Relaxed structures: Cmcm CsCuO(110) on R-3m CuInO2(01-12)

2 cells of CsCuO(110) on 3 of CuInO2(01-12), with [1-10] along [01-1-1]; the film is strained by +2.8% and +0.7% in the plane and −1.5% along its normal. The learned potential PET-MAD placed the film on the substrate, for up to three pairs of terminations. DFT then relaxed up to 6 Å on each side of the interface, with the rest of the substrate held and the rest of the film rigid, and the same atoms of each slab alone.

The interface (20 Cs, 47 Cu, 27 In and 74 O atoms), relaxed in r2SCAN+rVV10:
168
Lattice="0 6.0915 0 -9.8979 0 0 0 0 61.44" pbc="T T F"
O -6.599 0.641 6.929
O -3.299 0.641 6.929
O 0 0.641 6.929
In -8.248 1.771 7.53
In -4.949 1.771 7.53
In -1.65 1.771 7.53
Cu -6.598 5.005 7.526
Cu -3.299 5.005 7.526
Cu 0 5.005 7.526
O -6.598 3.211 7.953
O -3.299 3.211 7.953
O 0.001 3.211 7.953
O -8.248 1.597 9.678
O -4.949 1.597 9.678
O -1.65 1.597 9.678
In -6.599 2.924 10.141
In -3.3 2.924 10.141
In 0 2.924 10.141
Cu -8.246 5.954 10.241
Cu -4.947 5.954 10.241
Cu -1.647 5.954 10.241
O -8.248 4.205 10.736
O -4.949 4.205 10.736
O -1.65 4.205 10.736
O -6.599 2.47 12.288
O -3.299 2.47 12.288
O 0 2.47 12.288
Cu -6.599 0.731 12.861
Cu -3.299 0.731 12.861
Cu 0 0.731 12.861
In -8.248 3.776 12.861
In -4.949 3.776 12.861
In -1.65 3.776 12.861
O -6.599 5.083 13.434
O -3.299 5.083 13.434
O 0 5.083 13.434
O -8.248 3.364 15.002
O -4.949 3.364 15.002
O -1.65 3.364 15.002
Cu -8.248 1.624 15.575
Cu -4.949 1.624 15.575
Cu -1.65 1.624 15.575
In -6.599 4.67 15.575
In -3.299 4.67 15.575
In 0 4.67 15.575
O -8.248 5.976 16.148
O -4.949 5.976 16.148
O -1.65 5.976 16.148
O -6.599 4.257 17.716
O -3.299 4.257 17.716
O 0 4.257 17.716
Cu -6.599 2.518 18.289
Cu -3.299 2.518 18.289
Cu 0 2.518 18.289
In -8.248 5.563 18.289
In -4.949 5.563 18.289
In -1.65 5.563 18.289
O -6.599 0.778 18.862
O -3.299 0.778 18.862
O 0 0.778 18.862
O -8.248 5.151 20.43
O -4.949 5.151 20.43
O -1.65 5.151 20.43
In -6.599 0.365 21.003
In -3.299 0.365 21.003
In 0 0.365 21.003
Cu -8.248 3.411 21.003
Cu -4.949 3.411 21.003
Cu -1.65 3.411 21.003
O -8.248 1.672 21.576
O -4.949 1.672 21.576
O -1.65 1.672 21.576
O -6.599 6.044 23.144
O -3.299 6.044 23.144
O 0 6.044 23.144
In -8.248 1.259 23.717
In -4.949 1.259 23.717
In -1.65 1.259 23.717
Cu -6.599 4.304 23.717
Cu -3.299 4.304 23.717
Cu 0 4.304 23.717
O -6.599 2.565 24.29
O -3.299 2.565 24.29
O 0 2.565 24.29
O -1.651 0.863 25.839
O -8.241 0.821 25.854
O -4.959 0.822 25.854
In -9.879 2.16 26.41
In -3.321 2.159 26.41
Cu -1.651 5.22 26.38
In -6.6 2.156 26.472
Cu -8.242 5.187 26.493
Cu -4.959 5.187 26.494
O -1.652 3.47 26.882
O -8.249 3.43 27.032
O -4.952 3.43 27.032
O -3.246 1.699 28.531
O -0.059 1.698 28.53
Cu -6.603 5.76 28.508
O -6.601 1.566 28.59
Cu -9.774 5.952 28.666
Cu -3.427 5.954 28.669
In -1.652 3.178 28.994
In -8.292 2.947 29.265
In -4.91 2.949 29.264
O -9.894 4.345 29.542
O -3.308 4.346 29.542
O -6.602 4.179 29.554
Cs -1.648 0.162 31.192
O -8.855 2.231 31.338
O -4.353 2.234 31.337
Cs -6.598 0.239 31.395
Cu -2.951 3.121 32.151
Cu -0.359 3.121 32.151
Cu -7.809 3.214 32.461
Cu -5.4 3.217 32.46
O -1.655 3.971 33.108
O -6.606 4.185 33.427
Cs -9.122 5.838 34.154
Cs -4.063 5.833 34.154
Cs -6.57 3.042 35.969
Cs -1.621 3.042 35.969
O -9.046 4.745 36.946
O -4.097 4.745 36.946
Cu -7.805 5.915 37.587
Cu -5.332 5.925 37.586
Cu -2.856 5.915 37.587
Cu -0.383 5.925 37.586
O -6.572 1.005 38.228
O -1.623 1.005 38.228
Cs -9.044 2.708 39.204
Cs -4.096 2.708 39.204
Cs -6.57 6.004 41.068
Cs -1.621 6.004 41.068
O -9.046 1.616 42.045
O -4.097 1.616 42.045
Cu -7.805 2.786 42.687
Cu -5.332 2.796 42.685
Cu -2.856 2.786 42.687
Cu -0.383 2.796 42.685
O -6.572 3.968 43.327
O -1.623 3.968 43.327
Cs -9.044 5.67 44.303
Cs -4.096 5.67 44.303
Cs -6.57 2.875 46.168
Cs -1.621 2.875 46.168
O -9.046 4.579 47.145
O -4.097 4.579 47.145
Cu -7.805 5.749 47.786
Cu -2.856 5.749 47.786
Cu -5.332 5.759 47.785
Cu -0.383 5.759 47.785
O -6.572 0.839 48.426
O -1.623 0.839 48.426
Cs -9.044 2.541 49.402
Cs -4.096 2.541 49.402
Cs -6.574 5.936 51.259
Cs -1.625 5.936 51.259
O -9.057 1.47 52.339
O -4.108 1.47 52.339
Cu -7.812 2.679 52.901
Cu -5.346 2.684 52.902
Cu -2.863 2.679 52.901
Cu -0.398 2.684 52.902
O -6.581 3.898 53.445
O -1.633 3.898 53.445
Cs -9.042 5.492 54.445
Cs -4.093 5.492 54.445

The strained slab of Cmcm CsCuO(110) alone (20 Cs, 20 Cu and 20 O atoms), relaxed in r2SCAN+rVV10:
60
Lattice="0 6.0915 0 -9.8979 0 0 0 0 38.4" pbc="T T F"
Cs -6.556 0.048 7.49
Cs -1.603 0.048 7.489
O -9.036 1.654 8.451
O -4.087 1.654 8.454
Cu -7.803 2.868 8.996
Cu -5.321 2.868 8.997
Cu -2.854 2.869 8.996
Cu -0.372 2.869 8.995
O -6.562 4.077 9.559
O -1.612 4.078 9.559
Cs -9.033 5.71 10.634
Cs -4.083 5.71 10.634
Cs -6.554 3.036 12.489
Cs -1.605 3.036 12.489
O -9.03 4.74 13.466
O -4.081 4.74 13.466
Cu -7.788 5.91 14.107
Cu -5.316 5.92 14.106
Cu -2.84 5.91 14.107
Cu -0.367 5.92 14.106
O -6.555 1 14.747
O -1.607 1 14.747
Cs -9.028 2.702 15.723
Cs -4.079 2.702 15.723
Cs -6.554 5.998 17.588
Cs -1.605 5.998 17.588
O -9.03 1.611 18.565
O -4.081 1.611 18.565
Cu -7.788 2.781 19.206
Cu -5.316 2.791 19.205
Cu -2.84 2.781 19.206
Cu -0.367 2.791 19.205
O -6.555 3.962 19.846
O -1.607 3.962 19.846
Cs -9.028 5.664 20.823
Cs -4.079 5.664 20.823
Cs -6.554 2.87 22.687
Cs -1.605 2.87 22.687
O -9.03 4.573 23.664
O -4.081 4.573 23.664
Cu -7.788 5.743 24.305
Cu -2.84 5.743 24.305
Cu -5.316 5.753 24.304
Cu -0.367 5.753 24.304
O -6.555 0.833 24.946
O -1.607 0.833 24.946
Cs -9.028 2.535 25.922
Cs -4.079 2.535 25.922
Cs -6.558 5.93 27.778
Cs -1.609 5.93 27.778
O -9.041 1.464 28.858
O -4.092 1.464 28.858
Cu -7.796 2.673 29.42
Cu -5.33 2.679 29.421
Cu -2.847 2.673 29.42
Cu -0.381 2.679 29.421
O -6.565 3.893 29.964
O -1.616 3.893 29.964
Cs -9.025 5.486 30.964
Cs -4.077 5.486 30.964
